Relaxed crystal structures

LaYb2N3 (P63/mmc), relaxed in r2SCAN:
{"group": "P6_3/mmc", "cell": {"a": 3.42, "c": 17.733}, "sites": [["La", "2c", "1/3", "2/3", 0.25], ["Yb", "4f", "1/3", "2/3", 0.5794], ["N", "2a", 0, 0, 0], ["N", "4e", 0, 0, 0.1591]]}

LaYb2N3 (P-3m1), relaxed in r2SCAN:
{"group": "P-3m1", "cell": {"a": 3.489, "c": 8.638}, "sites": [["La", "1a", 0, 0, 0], ["Yb", "2d", "1/3", "2/3", 0.6572], ["N", "2d", "1/3", "2/3", 0.1857], ["N", "1b", 0, 0, 0.5]]}

LaYb2N3 (P21/m), relaxed in r2SCAN:
{"group": "P2_1/m", "cell": {"a": 6.104, "b": 3.507, "c": 8.555, "beta": 89.98}, "sites": [["La", "2e", 0.0846, 0.25, 0.8255], ["Yb", "2e", 0.7416, 0.25, 0.5049], ["Yb", "2e", 0.4203, 0.25, 0.1679], ["N", "2e", 0.0975, 0.25, 0.3449], ["N", "2e", 0.7255, 0.25, 0.9916], ["N", "2e", 0.4258, 0.25, 0.6591]]}

LaYb2N3 (P63/mmc), relaxed in r2SCAN:
{"group": "P6_3/mmc", "cell": {"a": 3.464, "c": 17.212}, "sites": [["La", "2b", 0, 0, 0.25], ["Yb", "4f", "1/3", "2/3", 0.0783], ["N", "2a", 0, 0, 0], ["N", "4f", "1/3", "2/3", 0.6562]]}

LaLu2N3 (P63/mmc), relaxed in r2SCAN:
{"group": "P6_3/mmc", "cell": {"a": 3.428, "c": 17.288}, "sites": [["La", "2b", 0, 0, 0.25], ["Lu", "4f", "1/3", "2/3", 0.0783], ["N", "2a", 0, 0, 0], ["N", "4f", "1/3", "2/3", 0.6557]]}

LaLu2N3 (P-3m1), relaxed in r2SCAN:
{"group": "P-3m1", "cell": {"a": 3.467, "c": 8.6}, "sites": [["La", "1a", 0, 0, 0], ["Lu", "2d", "1/3", "2/3", 0.6565], ["N", "2d", "1/3", "2/3", 0.1878], ["N", "1b", 0, 0, 0.5]]}

LaYb2N3 (R-3m), relaxed in r2SCAN:
{"group": "R-3m", "cell": {"a": 3.453, "c": 51.95}, "sites": [["La", "6c", 0, 0, 0.3024], ["Yb", "6c", 0, 0, 0.4216], ["Yb", "6c", 0, 0, 0.1406], ["N", "3a", 0, 0, 0], ["N", "6c", 0, 0, 0.0622], ["N", "6c", 0, 0, 0.2186], ["N", "3b", 0, 0, 0.5]]}

LaYb2N3 (P63/mmc), relaxed in r2SCAN:
{"group": "P6_3/mmc", "cell": {"a": 3.448, "c": 34.715}, "sites": [["La", "4f", "1/3", "2/3", 0.7031], ["Yb", "4f", "1/3", "2/3", 0.039], ["Yb", "4e", 0, 0, 0.1174], ["N", "2a", 0, 0, 0], ["N", "4f", "1/3", "2/3", 0.5778], ["N", "4f", "1/3", "2/3", 0.1565], ["N", "2c", "1/3", "2/3", 0.25]]}

LaYb2N3 (P4mm), relaxed in r2SCAN:
{"group": "P4mm", "cell": {"a": 3.474, "c": 15.364}, "sites": [["La", "1a", 0, 0, 0.01], ["La", "1b", 0.5, 0.5, 0.2069], ["Yb", "1a", 0, 0, 0.3815], ["Yb", "1b", 0.5, 0.5, 0.5318], ["Yb", "1a", 0, 0, 0.6843], ["Yb", "1b", 0.5, 0.5, 0.8376], ["N", "1b", 0.5, 0.5, 0.9859], ["N", "1a", 0, 0, 0.1813], ["N", "1b", 0.5, 0.5, 0.3731], ["N", "1a", 0, 0, 0.5276], ["N", "1b", 0.5, 0.5, 0.6806], ["N", "1a", 0, 0, 0.832]]}

LaLu2N3 (P4mm), no spin, relaxed in r2SCAN:
{"group": "P4mm", "cell": {"a": 3.435, "c": 31.011}, "sites": [["La", "1a", 0, 0, 0.02], ["La", "1b", 0.5, 0.5, 0.1194], ["La", "1a", 0, 0, 0.2176], ["La", "1b", 0.5, 0.5, 0.3156], ["Lu", "1a", 0, 0, 0.404], ["Lu", "1b", 0.5, 0.5, 0.4785], ["Lu", "1a", 0, 0, 0.5545], ["Lu", "1b", 0.5, 0.5, 0.6304], ["Lu", "1a", 0, 0, 0.7064], ["Lu", "1b", 0.5, 0.5, 0.7824], ["Lu", "1a", 0, 0, 0.8584], ["Lu", "1b", 0.5, 0.5, 0.9343], ["N", "1b", 0.5, 0.5, 0.0066], ["N", "1a", 0, 0, 0.1047], ["N", "1b", 0.5, 0.5, 0.2023], ["N", "1a", 0, 0, 0.3011], ["N", "1b", 0.5, 0.5, 0.3994], ["N", "1a", 0, 0, 0.4747], ["N", "1b", 0.5, 0.5, 0.5509], ["N", "1a", 0, 0, 0.6269], ["N", "1b", 0.5, 0.5, 0.7029], ["N", "1a", 0, 0, 0.7789], ["N", "1b", 0.5, 0.5, 0.8549], ["N", "1a", 0, 0, 0.9305]]}

LaYb2N3 (R-3m), relaxed in r2SCAN:
{"group": "R-3m", "cell": {"a": 3.454, "c": 103.858}, "sites": [["La", "6c", 0, 0, 0.3179], ["La", "6c", 0, 0, 0.3798], ["Yb", "6c", 0, 0, 0.2583], ["Yb", "6c", 0, 0, 0.1013], ["Yb", "6c", 0, 0, 0.4608], ["Yb", "6c", 0, 0, 0.1797], ["N", "3a", 0, 0, 0], ["N", "6c", 0, 0, 0.031], ["N", "6c", 0, 0, 0.0621], ["N", "6c", 0, 0, 0.4216], ["N", "6c", 0, 0, 0.219], ["N", "6c", 0, 0, 0.1407], ["N", "3b", 0, 0, 0.5]]}

LaN (P63/mmc), relaxed in r2SCAN:
{"group": "P6_3/mmc", "cell": {"a": 3.608, "c": 6.337}, "sites": [["La", "2c", "1/3", "2/3", 0.25], ["N", "2a", 0, 0, 0]]}
